Relaxed structures from a DFT study of the reaction Si-O + HBr → Si-Br + H-O of one molecule with one Si-O bond in organosilicate glass (SiCOH) with one methyl group to each Si (modelled as Si22C22O33H66)

They can include metastable forms, forms that only their symmetry keeps from distorting, and reference structures, such as a clean host or a free molecule. Many lattices were held, and may come from another functional. Learned potentials proposed many of the starting structures, and made any amorphous part.

A cell of the film with the gas or its products, at a minimum along the reaction's path (1 Br, 22 C, 67 H, 33 O and 22 Si atoms), relaxed in r2SCAN+rVV10:
145
Lattice="11.0894 -0.0019 -0.0105 -0.0254 12.0279 0.3979 -0.02 0.3939 12.4046" pbc="T T T"
H 5.391 1.118 0.128
Si 4.819 3.496 0.275
O 1.351 7.029 0.275
H 1.321 1.659 0.361
C 5.926 2.035 0.399
C 0.974 2.678 0.564
O 5.642 4.864 0.621
H 11.037 2.607 0.917
O 6.163 7.405 0.924
Si 6.362 9.036 1
O 3.708 6.558 1.239
H 3.969 9.603 1.185
H 6.303 1.918 1.419
O 3.617 3.365 1.363
Si 5.272 6.185 1.506
Si 2.139 6.556 1.644
H 9.025 2.595 1.682
H 9.616 4.271 1.738
H 10.705 0.192 1.81
Si 2.061 3.477 1.812
H 10.026 7.225 1.834
C 4.862 9.794 1.793
O 7.692 9.323 1.908
H 4.974 10.878 1.897
H 7.894 3.923 1.952
O 1.664 5.052 2.024
C 8.905 3.565 2.179
H 8.509 6.392 2.178
H 1.037 11.243 2.417
C 9.269 7.051 2.604
H 2.012 8.76 2.71
H 4.684 9.383 2.794
H 7.362 11.901 2.901
H 0.861 0.68 2.992
C 1.801 7.73 3.015
C 0.31 11.855 2.958
Si 8.54 8.657 3.122
O 1.934 2.765 3.265
C 5.524 5.875 3.303
H 9.747 6.526 3.432
H 0.767 7.695 3.368
H 6.038 0.527 3.452
O 9.739 9.652 3.534
H 4.883 5.046 3.627
H 6.555 5.616 3.561
H 5.255 6.76 3.891
H 2.453 7.504 3.867
C 6.902 11.92 3.895
Si 9.138 3.405 4.002
H 6.577 10.9 4.118
Si 10.543 10.87 4.236
O 10.71 3.314 4.404
O 7.518 8.476 4.385
O 8.346 2.105 4.532
Si 1.174 2.964 4.697
O 8.496 4.708 4.734
Si 8.107 0.523 4.76
H 3.755 12.044 4.902
H 4.31 1.619 5.026
H 2.077 5.226 5.112
O 9.507 11.781 5.091
O 0.531 10.223 5.274
C 3.966 0.642 5.385
H -0.001 5.873 5.428
O 1.271 1.549 5.494
H 10.271 7.434 5.536
C 2.031 4.282 5.663
H 3.06 3.967 5.872
H 4.785 0.197 5.958
C 10.369 6.447 6.003
H 4.905 8.171 6.049
Si 7.354 8.214 5.98
Si 8.752 5.552 6.1
O 7.482 0.317 6.243
O 7.532 6.622 6.281
H 1.698 7.842 6.313
H 5.522 9.815 6.317
Si 2.426 0.804 6.38
C 5.69 8.756 6.541
H 1.543 4.462 6.627
O 8.536 9.032 6.739
Si 0.926 10.113 6.847
H 10.785 6.596 7.003
C 1.875 8.554 7.124
H 2.948 8.762 7.167
O 8.7 4.496 7.333
O 1.851 11.383 7.255
H 5.582 8.617 7.623
O 2.728 1.678 7.721
O 10.673 10.171 7.749
Si 7.841 0.304 7.824
H 3.229 5.807 7.996
O 9.108 1.281 8.112
H 4.558 4.646 8.133
H 1.577 8.077 8.062
Si 9.193 9.639 8.087
H 5.915 1.731 8.339
C 6.326 0.8 8.746
C 3.957 5.373 8.691
O 8.253 10.823 8.653
Si 8.974 4.58 8.935
H 4.624 6.175 9.022
H 5.527 12.059 9.043
O 0.5 1.36 9.113
Si 2.06 1.799 9.204
O 9.766 5.965 9.198
O 9.257 8.526 9.245
Si 10.045 1.775 9.349
O 9.98 3.395 9.387
O 2.153 3.363 9.644
H 6.742 5.339 9.633
H 3.356 8.34 9.584
H 6.845 3.579 9.671
H 6.513 0.942 9.815
C 7.398 4.5 9.884
Si 3.108 4.58 10.121
Si 9.919 7.311 10.078
O 0.432 7.579 10.235
C 2.962 0.706 10.383
H 2.952 11.711 10.389
H 3.996 1.04 10.506
C 3.128 8.364 10.653
C 9.409 1.091 10.941
O 2.171 5.663 10.906
H 2.853 9.392 10.914
H 7.586 4.541 10.962
Si 1.754 7.221 11.092
H 5.762 9.993 11.069
H 8.485 1.604 11.228
O 4.195 3.987 11.176
H 4.035 8.1 11.208
H 7.497 9.663 11.216
H 9.162 12.05 11.264
H 2.485 0.675 11.367
H 7.999 6.933 11.55
C 9.066 7.137 11.688
C 6.636 10.118 11.717
H 10.132 1.237 11.751
H 6.836 11.193 11.795
H 0.942 3.628 12.026
H 6.765 2.535 12.136
H 9.491 6.315 12.272
H 9.148 8.052 12.279
Br 0.031 10.352 12.318
H 0.575 9.047 12.648

A cell of the film with the gas or its products, at a minimum along the reaction's path (1 Br, 22 C, 67 H, 33 O and 22 Si atoms), relaxed in r2SCAN+rVV10:
145
Lattice="11.0894 -0.0019 -0.0105 -0.0254 12.0279 0.3979 -0.02 0.3939 12.4046" pbc="T T T"
C 5.403 2.175 0.203
C 0.372 3.448 0.457
O 5.357 5.007 0.522
H 0.138 2.385 0.581
H 10.534 4.002 0.608
O 6.195 7.442 0.921
O 3.161 3.668 1.026
Si 6.417 9.072 0.98
H 4.032 9.676 1.227
H 5.637 1.974 1.254
Br 1.117 8.498 1.326
Si 5.261 6.269 1.533
O 3.732 6.848 1.539
Si 1.692 3.917 1.653
C 4.954 9.883 1.782
H 5.088 10.969 1.829
O 7.763 9.33 1.878
H 8.909 2.511 1.986
H 8.82 4.278 2.012
H 8.393 6.461 1.962
H 10.408 12.034 2.133
O 1.547 5.481 2.18
Si 2.332 6.892 2.326
H 10.065 6.944 2.276
H 0.874 11.212 2.302
H 7.393 3.314 2.413
H 7.476 0.086 2.497
C 8.482 3.37 2.516
C 9.06 6.907 2.702
H 0.601 0.673 2.814
H 4.82 9.522 2.809
C 0.116 11.778 2.853
O 1.594 2.987 2.986
Si 8.477 8.596 3.142
C 5.681 5.777 3.257
H 6.081 0.655 3.435
H 6.71 5.44 3.39
H 5.023 4.956 3.571
H 9.082 6.252 3.575
O 9.727 9.497 3.602
H 5.529 6.612 3.948
H 6.562 10.991 3.923
C 6.925 12.02 3.853
H 2.949 8.495 4.02
C 2.516 7.489 4.052
Si 10.492 10.783 4.218
Si 8.958 3.317 4.298
O 7.374 8.523 4.351
Si 1.057 3.018 4.524
O 10.565 3.344 4.491
H 3.17 6.845 4.648
H 1.548 7.574 4.554
H 4.31 1.473 4.813
H 3.75 11.864 4.812
Si 8.066 0.401 4.859
O 8.329 1.99 4.957
O 8.339 4.579 5.107
H 1.744 5.287 5.112
O 9.466 11.677 5.102
C 3.943 0.533 5.243
O 1.299 1.543 5.167
O 0.541 10.205 5.235
H 3.066 4.128 5.343
H 10.502 6.697 5.325
C 1.989 4.287 5.474
Si 7.283 8.28 5.959
H 4.861 8.223 6.133
Si 2.384 0.845 6.167
C 10.282 6.282 6.314
O 7.444 6.7 6.305
H 5.457 9.888 6.313
H 4.712 12.161 6.279
Si 8.591 5.548 6.386
H 2.86 8.774 6.44
H 1.779 4.248 6.546
H 11.032 5.521 6.542
C 5.649 8.843 6.572
O 8.525 9.086 6.632
O 7.351 12.004 6.667
Si 0.917 10.162 6.818
H 10.394 7.082 7.048
H 1.55 7.768 7.085
C 2.031 8.746 7.15
H 4.216 4.85 7.158
O 1.716 11.524 7.191
O 2.695 1.821 7.433
H 5.576 8.737 7.66
O 10.668 10.125 7.732
O 8.384 4.693 7.751
Si 9.193 9.55 8.026
O 8.893 1.21 8.075
H 5.147 3.65 8.057
C 4.677 4.635 8.127
H 2.456 8.847 8.149
H 5.722 1.42 8.274
H 5.468 5.374 8.282
Si 7.7 12.131 8.251
O 0.298 1.952 8.519
O 8.277 10.681 8.738
C 6.18 0.545 8.75
Si 1.884 2.142 8.812
O 9.256 8.283 9.023
H 5.424 11.757 9.108
Si 9.929 1.768 9.198
O 2.159 3.701 9.163
Si 8.81 4.674 9.322
Si 3.392 4.728 9.441
O 2.787 6.237 9.427
O 9.976 5.791 9.55
O 9.41 3.219 9.704
H 6.36 0.786 9.802
O 0.608 7.776 9.849
H 3.699 8.986 9.864
Si 10.137 7.341 10.012
C 2.47 1.038 10.171
H 3.563 1.065 10.233
H 6.579 4.26 10.219
H 6.916 5.989 10.238
C 7.361 5.002 10.404
Si 2.039 7.256 10.441
H 2.144 12.03 10.378
C 10.016 0.612 10.636
H 10.35 11.654 10.718
C 3.168 8.679 10.771
O 4.002 4.361 10.901
H 9.031 0.474 11.096
H 2.069 1.341 11.145
H 5.793 10.039 11.069
H 2.644 9.547 11.179
H 7.508 9.613 11.165
H 10.692 0.99 11.409
H 7.637 4.937 11.462
H 3.918 8.364 11.505
C 9.502 7.539 11.727
C 6.693 10.121 11.687
H 6.954 11.183 11.748
H 0.67 4.019 11.831
O 1.711 6.337 11.762
H 8.424 7.342 11.751
H 6.327 2.612 12.055
H 9.663 8.544 12.129
H 4.802 1.721 12.23
Si 4.427 4.138 12.443
H 1.082 6.729 12.382
H 9.968 6.825 12.412

A cell of the film after the reaction (1 Br, 22 C, 67 H, 33 O and 22 Si atoms), relaxed in r2SCAN+rVV10:
145
Lattice="11.0894 -0.0019 -0.0105 -0.0254 12.0279 0.3979 -0.02 0.3939 12.4046" pbc="T T T"
C 5.409 2.204 0.219
C 0.419 3.448 0.367
H 10.602 4.057 0.397
H 0.117 2.408 0.532
O 5.332 5.044 0.48
O 6.174 7.466 0.932
Si 6.398 9.095 1.004
O 3.171 3.682 1.071
H 5.672 2.03 1.268
Br 1.095 8.508 1.342
H 4.011 9.678 1.254
Si 5.243 6.282 1.524
Si 1.672 3.923 1.634
O 3.714 6.858 1.551
C 4.93 9.896 1.809
O 7.745 9.344 1.903
H 5.054 10.983 1.852
H 9.063 2.507 2.015
H 9.12 4.275 2.048
H 8.371 6.459 1.975
H 10.388 11.857 2.029
O 1.52 5.484 2.169
H 7.585 3.434 2.308
Si 2.31 6.893 2.331
H 10.041 6.966 2.269
H 0.925 11.25 2.367
C 8.661 3.398 2.511
H 0.415 0.727 2.727
C 9.042 6.914 2.708
H 4.8 9.536 2.837
C 0.066 11.757 2.818
H 7.429 12.085 2.894
O 1.5 2.988 2.953
C 5.676 5.744 3.231
Si 8.45 8.594 3.164
H 6.704 5.396 3.343
H 6.053 0.617 3.427
H 5.016 4.919 3.53
H 9.084 6.256 3.577
O 9.695 9.488 3.654
H 5.539 6.561 3.946
H 6.554 10.96 3.932
C 6.904 11.993 3.852
H 2.897 8.493 4.034
C 2.491 7.476 4.061
Si 10.469 10.793 4.219
Si 8.989 3.311 4.323
O 7.338 8.505 4.364
Si 1.074 2.982 4.527
O 10.579 3.272 4.629
H 3.168 6.845 4.644
H 1.526 7.53 4.572
Si 8.04 0.407 4.851
H 4.413 1.392 4.905
O 8.261 2.005 4.923
H 3.821 11.802 4.87
O 1.382 1.5 5.12
O 8.365 4.591 5.099
H 1.794 5.249 5.065
O 9.457 11.713 5.095
O 0.536 10.24 5.229
C 4.002 0.461 5.312
H 3.11 4.087 5.303
C 2.035 4.255 5.441
H 10.41 6.914 5.366
Si 7.253 8.266 5.973
Si 2.419 0.814 6.175
H 4.838 8.134 6.205
H 11.051 5.57 6.335
C 10.276 6.339 6.29
O 7.432 6.688 6.322
H 5.375 9.828 6.282
Si 8.606 5.561 6.38
H 2.835 8.772 6.429
H 4.735 12.063 6.373
H 1.832 4.233 6.515
C 5.612 8.806 6.591
O 8.486 9.089 6.64
O 7.346 12.01 6.668
Si 0.901 10.168 6.813
H 10.435 7.015 7.133
H 1.521 7.766 7.062
C 2.004 8.742 7.136
H 4.217 4.844 7.173
O 1.713 11.516 7.21
O 2.701 1.816 7.428
O 8.434 4.697 7.744
H 5.567 8.757 7.685
O 10.644 10.131 7.714
Si 9.173 9.555 8.024
O 8.874 1.223 8.082
H 5.139 3.651 8.092
H 2.426 8.835 8.137
C 4.663 4.635 8.15
H 5.705 1.422 8.268
H 5.448 5.378 8.318
Si 7.687 12.137 8.253
O 0.297 1.918 8.502
C 6.163 0.549 8.747
O 8.266 10.689 8.743
Si 1.879 2.132 8.801
O 9.25 8.29 9.023
O 2.131 3.698 9.145
H 5.409 11.76 9.106
Si 9.93 1.765 9.194
Si 8.837 4.679 9.321
Si 3.36 4.722 9.447
O 2.757 6.231 9.432
O 9.987 5.808 9.573
O 9.445 3.228 9.703
H 6.341 0.793 9.799
H 3.65 9.03 9.845
O 0.602 7.804 9.867
Si 10.131 7.362 10.024
C 2.478 1.048 10.169
H 3.57 1.101 10.238
H 6.593 4.253 10.204
H 6.934 5.984 10.228
C 7.376 4.994 10.391
Si 2.03 7.265 10.447
H 2.178 12.032 10.381
C 10.011 0.613 10.634
H 10.327 11.648 10.717
C 3.182 8.673 10.768
O 3.948 4.34 10.914
H 9.028 0.492 11.103
H 2.066 1.347 11.139
H 5.77 10.099 11.103
H 7.481 9.652 11.186
H 2.687 9.516 11.255
H 10.7 0.982 11.4
H 7.65 4.928 11.45
H 3.98 8.322 11.431
C 9.482 7.573 11.732
C 6.673 10.162 11.718
H 0.808 3.94 11.763
O 1.702 6.354 11.773
H 8.407 7.363 11.75
H 6.946 11.22 11.793
H 6.318 2.637 12.046
H 9.627 8.585 12.121
H 4.807 1.735 12.282
Si 4.41 4.151 12.45
H 1.077 6.756 12.392
H 9.952 6.876 12.432

A cell of the film after the gas was taken out (22 C, 66 H, 33 O and 22 Si atoms), relaxed in r2SCAN+rVV10:
143
Lattice="11.0894 -0.0019 -0.0105 -0.0254 12.0279 0.3979 -0.02 0.3939 12.4046" pbc="T T T"
Si 4.744 3.507 0.126
C 5.847 2.035 0.169
H 0.975 1.762 0.253
O 1.355 7.095 0.315
C 0.797 2.833 0.389
O 5.577 4.831 0.597
H 10.847 2.953 0.694
O 6.189 7.348 0.98
Si 6.379 8.977 1.101
H 6.209 1.847 1.184
O 3.5 3.307 1.155
O 3.71 6.577 1.272
H 3.995 9.479 1.431
Si 5.255 6.137 1.521
Si 1.962 3.487 1.651
Si 2.131 6.576 1.655
H 8.936 2.476 1.895
H 9.377 4.193 1.863
H 10.088 7.126 1.917
O 7.759 9.244 1.941
O 1.662 5.056 1.989
C 4.914 9.696 1.988
H 5.003 10.783 2.085
H 10.611 12.055 2.13
H 7.709 3.711 2.199
H 8.551 6.303 2.21
H 0.86 10.908 2.207
C 8.759 3.449 2.371
H 0.985 0.408 2.71
C 9.307 6.95 2.662
H 2.035 8.718 2.849
C 0.288 11.631 2.799
H 7.477 12.056 2.885
O 1.808 2.674 3.049
H 4.803 9.279 2.996
C 1.817 7.674 3.095
Si 8.556 8.546 3.175
C 5.51 5.754 3.305
H 6.119 0.57 3.461
H 9.751 6.414 3.503
H 0.786 7.627 3.455
H 4.896 4.888 3.584
H 6.549 5.524 3.563
O 9.727 9.537 3.667
H 5.202 6.598 3.931
H 2.475 7.395 3.926
C 6.997 11.982 3.868
H 6.691 10.939 3.998
Si 9.132 3.357 4.175
Si 10.576 10.8 4.222
O 10.731 3.273 4.435
O 7.474 8.324 4.38
Si 1.209 2.895 4.551
Si 8.169 0.475 4.813
O 8.375 2.08 4.814
O 8.564 4.676 4.933
H 2.111 5.164 4.879
O 9.597 11.807 5.032
H 3.843 11.895 4.978
H 4.436 1.469 5.07
O 1.361 1.478 5.332
O 0.598 10.238 5.275
C 4.032 0.521 5.445
C 2.164 4.214 5.422
H 3.22 3.93 5.496
H 10.383 7.344 5.581
H 0.115 5.787 5.761
Si 7.353 8.159 5.992
C 10.439 6.433 6.186
H 4.916 8.021 6.167
H 5.468 9.711 6.215
Si 2.449 0.801 6.341
Si 8.824 5.542 6.283
H 1.801 4.369 6.443
O 7.592 6.605 6.418
H 1.773 7.866 6.361
H 4.776 12.097 6.476
C 5.688 8.693 6.554
O 8.535 9.07 6.643
O 7.502 12.096 6.646
Si 0.955 10.128 6.858
C 1.956 8.607 7.145
H 10.775 6.718 7.188
H 3.023 8.842 7.151
O 1.807 11.438 7.309
O 2.709 1.794 7.607
O 8.794 4.532 7.556
H 5.623 8.679 7.648
O 10.683 10.113 7.738
H 3.246 6.086 7.912
H 4.602 4.956 8.028
Si 9.209 9.537 8.035
O 9.005 1.192 8.134
H 1.696 8.152 8.105
Si 7.787 12.158 8.244
H 5.854 1.523 8.308
C 3.98 5.652 8.601
C 6.26 0.594 8.723
O 8.29 10.678 8.726
O 0.385 1.784 8.822
Si 1.964 2.071 9.031
H 4.625 6.46 8.959
O 9.272 8.279 9.038
H 5.468 11.847 9.016
Si 8.896 4.616 9.181
Si 9.948 1.718 9.349
O 2.147 3.641 9.411
H 6.864 5.931 9.549
H 6.522 4.201 9.638
O 9.965 5.787 9.558
H 3.336 8.65 9.697
H 6.433 0.746 9.793
O 9.461 3.213 9.76
C 7.249 4.971 9.913
Si 3.118 4.805 9.99
Si 9.987 7.309 10.124
C 2.701 0.956 10.303
O 0.458 7.767 10.258
H 3.783 1.113 10.357
H 2.5 11.942 10.409
C 9.814 0.604 10.813
O 2.212 5.858 10.84
C 3.131 8.578 10.77
O 4.172 4.109 11.017
H 7.288 5.02 11.005
H 10.092 11.611 10.955
Si 1.767 7.396 11.143
H 2.88 9.581 11.132
H 8.785 0.56 11.187
H 5.638 10.073 11.247
H 2.284 1.11 11.302
H 4.047 8.256 11.276
H 7.374 9.72 11.252
H 10.448 0.955 11.633
H 8.044 7.26 11.633
C 9.124 7.402 11.735
H 0.892 3.726 11.826
C 6.555 10.146 11.84
H 6.698 2.575 11.925
H 6.771 11.212 11.977
H 5.293 1.534 12.236
H 9.293 8.36 12.236
H 9.501 6.612 12.391

A cell of the film with the gas or its products, at a minimum along the reaction's path (1 Br, 22 C, 67 H, 33 O and 22 Si atoms), relaxed in r2SCAN+rVV10:
145
Lattice="11.9226 0.101 -0.072 0.0994 11.7058 -0.0318 -0.0716 -0.0326 11.9666" pbc="T T T"
H 8.585 3.136 0.087
O 0.809 1.6 0.154
Si 3.834 3.607 0.44
O 4.225 2.056 0.652
O 6.009 0.122 0.776
Si 4.416 0.475 0.806
O 10.454 0.561 0.905
O 6.859 5.323 0.871
H 0.074 5.848 0.981
Si 9.924 10.768 0.971
H 4.212 8.866 1.222
Si 11.636 1.618 1.282
H 2.945 7.634 1.345
O 10.929 3.08 1.405
H 8.323 7.956 1.505
H 2.534 9.349 1.461
O 8.416 10.834 1.602
C 3.284 8.599 1.737
H 0.075 9.541 1.699
H 3.55 5.545 1.943
O 9.241 4.978 1.968
C 0.076 5.567 2.038
H 10.585 8.655 2.028
C 10.975 9.677 2.021
Si 7.122 11.703 2.037
H 8.363 2.075 2.09
C 3.805 4.486 2.051
Si 7.775 5.65 2.162
O 3.828 0.071 2.256
Si 10.711 4.402 2.324
H 1.074 5.189 2.28
C 7.906 7.469 2.392
H 4.787 4.442 2.533
H 11.834 6.575 2.557
H 6.919 7.903 2.582
C 7.561 1.647 2.697
H 6.74 2.373 2.725
H 3.074 4.025 2.726
H 1.065 0.076 2.829
C 0.549 1.036 2.926
H 11.016 10.028 3.057
H 1.303 1.781 3.205
H 8.546 7.724 3.245
O 6.224 10.966 3.205
O 7.023 4.912 3.407
Si 3.508 8.553 3.569
Si 4.664 11.33 3.615
H 11.751 1.07 3.676
H 7.936 1.544 3.722
O 10.791 3.939 3.884
O 4.849 7.677 3.939
H 1.116 8.478 4.023
O 3.835 10.058 4.155
H 1.841 6.888 4.34
C 1.99 7.968 4.445
H 4.892 1.904 4.483
C 4.496 0.971 4.894
H 11.194 7.729 4.865
Si 7.244 5.11 5.01
H 3.461 1.154 5.202
O 8.831 4.998 5.297
Si 10.202 4.14 5.386
O 6.816 6.627 5.387
Si 5.445 7.489 5.452
H 9.54 7.78 5.515
H 2.032 8.2 5.514
H 9.314 1.849 5.6
H 6.511 9.668 5.648
H 5.231 3.898 5.704
H 5.077 0.728 5.79
C 10.603 7.83 5.778
H 6.67 2.87 5.857
C 6.291 3.89 5.975
C 9.949 2.511 6.197
O 4.275 6.628 6.199
H 10.808 8.814 6.212
O 11.222 5.056 6.265
C 5.862 9.07 6.299
H 10.907 2.01 6.351
H 4.976 9.662 6.535
H 0.033 0.038 6.667
H 1.86 11.634 6.949
H 6.363 4.146 7.036
Si 10.967 6.494 6.997
H 9.479 2.644 7.178
H 6.409 8.858 7.223
C 0.798 0.175 7.439
H 2.101 4.714 7.39
H 3.691 3.956 7.633
H 0.813 1.228 7.733
Si 3.824 6.408 7.739
H 3.878 11.544 7.864
C 3.034 4.766 7.961
O 9.706 6.362 8.024
O 0.379 6.646 7.96
O 2.808 7.61 8.167
O 0.729 9.223 8.214
H 7.931 10.946 8.252
O 5.175 6.578 8.606
H 3.699 9.948 8.61
Si 1.278 7.773 8.7
Br 5.546 2.116 8.833
Si 0.52 10.725 8.794
C 3.991 10.989 8.798
H 0.49 3.787 9.045
H 2.796 4.593 9.017
O 7.589 7.553 9.098
H 5.05 11.002 9.063
O 9.898 8.713 9.226
O 10.924 11.083 9.236
Si 9.182 7.252 9.275
C 8.079 10.964 9.336
H 11.361 2.537 9.447
H 7.921 0.297 9.707
Si 6.283 6.83 9.737
H 4.998 3.049 9.785
Si 9.681 10.212 9.824
H 7.253 10.416 9.803
C 0.1 3.224 9.897
O 2.449 1.54 10.105
O 1.5 10.87 10.094
O 6.834 5.372 10.209
Si 2.929 11.655 10.153
H 7.98 2.801 10.391
H 11.408 4.004 10.427
C 1.272 7.592 10.536
H 5.133 8.762 10.713
C 9.657 6.417 10.849
H 1.442 6.548 10.827
H 9.323 5.379 10.89
H 10.75 6.42 10.913
Si 1.412 2.485 10.95
H 0.334 7.933 10.986
H 2.078 8.199 10.962
C 5.575 7.837 11.104
C 7.635 2.95 11.418
O 4.922 4.15 11.405
O 9.762 10.107 11.447
Si 6.543 4.432 11.489
O 2.326 3.663 11.64
H 4.781 7.282 11.613
O 3.654 11.355 11.584
H 7.13 2.034 11.735
H 9.276 6.942 11.73
H 6.325 8.11 11.853

A cell of the film with the gas or its products, at a minimum along the reaction's path (1 Br, 22 C, 67 H, 33 O and 22 Si atoms), relaxed in r2SCAN+rVV10:
145
Lattice="11.9226 0.101 -0.072 0.0994 11.7058 -0.0318 -0.0716 -0.0326 11.9666" pbc="T T T"
Si 6.352 4.968 0.014
O 0.695 1.608 0.381
O 5.952 0.146 0.733
Si 3.681 3.563 0.723
Si 4.345 0.423 0.781
O 10.319 0.539 0.885
O 4.12 2.016 0.899
Si 9.705 10.78 0.893
H 3.559 8.641 1.248
H 11.844 9.651 1.165
H 8.245 2.252 1.449
H 4.195 6.989 1.361
H 7.987 7.919 1.379
H 5.296 8.363 1.417
H 10.519 8.517 1.448
Si 11.486 1.517 1.457
O 6.647 5.147 1.601
C 10.857 9.54 1.63
C 4.31 8.009 1.738
O 8.318 10.898 1.748
O 10.809 2.963 1.762
H 0.436 5.458 1.861
Si 6.985 0.22 2.017
O 9.245 5.026 2.068
O 3.866 11.425 2.096
C 7.608 1.928 2.275
H 2.888 5.29 2.254
H 6.784 2.642 2.369
C 3.462 4.365 2.361
C 7.97 7.565 2.413
Si 7.85 5.733 2.531
Si 10.507 4.234 2.724
H 10.973 9.677 2.711
H 4.429 4.618 2.804
H 1.006 11.52 2.807
C 0.034 5.263 2.861
H 8.874 7.934 2.909
H 7.115 8.032 2.907
H 2.915 3.71 3.048
C 0.352 0.733 3.051
H 8.21 1.986 3.19
H 11.678 6.324 3.236
O 6.215 11.454 3.292
H 1.068 1.456 3.459
H 0.834 4.834 3.472
Si 4.613 11.205 3.543
Si 4.101 8.142 3.571
H 1.639 8.273 3.589
H 11.533 0.626 3.758
O 7.563 5.286 4.044
O 4.381 9.689 4.032
H 2.175 6.657 4.078
O 10.141 3.699 4.216
C 2.4 7.723 4.157
O 5.205 7.224 4.364
H 3.758 1.661 4.486
H 6.247 2.502 4.662
H 4.944 3.705 4.71
C 3.816 0.63 4.843
H 10.304 7.577 5.035
H 2.807 0.298 5.109
C 5.832 3.337 5.233
H 2.316 8.015 5.21
H 0.14 7.521 5.312
H 6.835 9.575 5.326
H 8.086 8.326 5.401
Si 7.069 4.674 5.456
H 4.425 0.622 5.751
Si 9.939 3.761 5.834
C 11.111 7.703 5.767
Si 5.871 7.385 5.856
C 7.167 8.688 5.874
H 9.895 1.32 6.078
H 5.508 2.948 6.202
O 8.382 4.064 6.194
H 11.026 8.712 6.181
H 2.495 5.527 6.312
O 6.444 5.919 6.293
H 11.516 1.971 6.361
O 10.848 4.959 6.445
C 10.451 2.143 6.541
H 11.809 10.801 6.584
H 4.012 4.699 6.743
O 4.662 7.767 6.889
H 7.416 8.981 6.898
H 1.578 10.223 6.919
C 3.183 5.291 7.133
Si 10.925 6.442 7.098
H 0.941 0.168 7.315
C 0.751 10.819 7.317
H 10.279 2.096 7.62
H 3.313 0.34 7.773
H 2.636 4.67 7.85
Si 3.782 6.849 7.909
O 9.571 6.786 7.92
H 7.879 0.211 8.202
O 0.272 6.29 8.197
O 2.491 7.756 8.346
H 3.696 10.383 8.283
C 3.766 11.436 8.576
H 4.817 11.681 8.743
Br 5.131 2.842 8.914
O 7.274 7.165 9.048
O 8.982 9.167 8.989
Si 0.322 10.309 9.04
Si 1.095 7.365 9.102
O 4.695 6.557 9.227
Si 8.851 7.546 9.156
O 0.16 8.694 9.161
C 8.007 0.167 9.289
H 0.208 3.997 9.435
O 10.816 11.061 9.382
H 5.631 9.632 9.508
H 8.347 1.153 9.625
H 7.127 11.693 9.713
H 11.051 2.765 9.825
Si 9.304 10.57 9.751
Si 5.95 7.266 9.987
Si 2.652 0.052 10.112
O 2.067 1.573 10.143
H 4.783 3.622 10.079
H 7.661 4.088 10.117
O 1.471 10.747 10.107
C 11.776 3.494 10.204
C 5.616 9.018 10.414
H 2.167 5.865 10.724
H 9.706 5.928 10.805
C 1.474 6.711 10.777
C 9.568 7.012 10.77
H 11.248 4.156 10.899
H 10.535 7.496 10.938
H 4.642 9.149 10.893
H 6.377 9.416 11.097
Si 1.207 2.519 11.152
C 7.552 3.864 11.183
H 7.286 2.806 11.274
H 0.582 6.375 11.313
O 6.236 6.42 11.344
H 1.958 7.497 11.369
O 9.231 10.297 11.356
O 3.624 11.492 11.433
H 8.911 7.295 11.597
H 8.518 4.016 11.678
O 2.242 3.6 11.815
O 4.775 4.294 11.829
